Relaxed crystal structures

OsRh3 (P4/mmm), relaxed in PBE:
{"group": "P4/mmm", "cell": {"a": 2.706, "c": 7.704}, "sites": [["Os", "1a", 0, 0, 0], ["Rh", "1b", 0, 0, 0.5], ["Rh", "2h", 0.5, 0.5, 0.2452]]}

OsRh3 (R-3m), relaxed in PBE:
{"group": "R-3m", "cell": {"a": 2.71, "c": 26.618}, "sites": [["Os", "3a", 0, 0, 0], ["Rh", "3b", 0, 0, 0.5], ["Rh", "6c", 0, 0, 0.2513]]}
